Relaxed surfaces of La6Rh3Au (Amm2)

Miller indices refer to the conventional cell with roughly a = 4.0 Å, b = 11.5 Å, c = 11.5 Å. A slab's termination, or an adsorbate's site, needn't be the most stable one. Unless it was free, the lattice is the bulk crystal's, which may come from another functional.

A (100) slab (3 Au, 18 La and 9 Rh atoms), relaxed in r2SCAN with the first 10 atoms held:
30
Lattice="7.9937 0 0 -0.1039 7.993 0 0 0 26.144" pbc="T T F"
La 1.345 1.331 12.022
La 5.095 2.862 12.022
La 2.595 5.329 12.022
La 6.577 6.631 12.022
Au 6.902 1.078 14.122
Rh 2.847 2.798 14.122
La -0.025 4.086 14.122
Rh 5.129 5.11 14.122
Rh 1.076 6.828 14.122
La 3.804 7.965 14.122
La 2.43 5.492 7.832
La 1.335 1.426 7.93
La 6.481 6.639 7.93
La 5.08 2.876 8.052
Rh 0.949 6.954 9.526
Rh 2.795 2.956 9.614
Rh 4.97 5.16 9.614
Au 6.878 1.101 9.838
La -0.023 4.101 9.949
La 3.788 7.963 9.949
La 2.796 5.13 15.978
La 1.406 1.339 16.283
La 6.569 6.57 16.283
La 5.288 2.671 16.493
Rh 1.036 6.868 17.543
Rh 2.693 3.24 18.241
Rh 4.685 5.258 18.241
Au 7.093 0.889 18.318
La 0.573 4.179 18.744
La 3.719 7.365 18.744

A (122) slab (4 Au, 24 La and 12 Rh atoms), relaxed in r2SCAN with the first 20 atoms held:
40
Lattice="7.9937 0 0 0.1039 11.5975 0 0 0 26.0026" pbc="T T F"
Au 1.092 0.743 10.742
Rh 2.865 6.566 10.716
La 2.899 3.494 10.897
La 1.417 9.137 11.062
La 8.019 5.86 11.458
La 4.19 11.578 11.543
La 6.649 2.439 12.007
La 5.399 8.239 12.005
Rh 5.147 4.973 12.391
Rh 6.918 10.795 12.366
Au 1.092 3.787 13.638
Rh 2.865 9.611 13.611
La 2.899 6.539 13.793
La 1.313 0.583 13.958
La 4.086 3.025 14.439
La 8.019 8.905 14.354
La 6.649 5.484 14.902
La 5.399 11.284 14.901
Rh 6.814 2.242 15.262
Rh 5.147 8.017 15.287
La 3.679 1.527 7.811
La 0.646 7.098 7.968
La 0.28 2.789 8.409
Au 1.948 10.529 8.402
Rh 2.2 4.412 8.51
La 3.917 8.186 8.598
La 5.176 5.018 9.196
La 6.934 10.753 9.226
Rh 5.564 1.904 9.374
Rh 6.664 7.656 9.393
Au 1.268 6.552 16.434
Rh 2.594 0.927 16.488
La 3.154 9.244 16.622
La 0.819 3.352 16.775
Rh 5.844 4.066 17.212
Rh 6.059 10.098 17.297
La 3.972 5.534 17.489
La 0.143 11.54 17.496
La 6.927 7.672 17.886
La 4.593 1.448 17.98
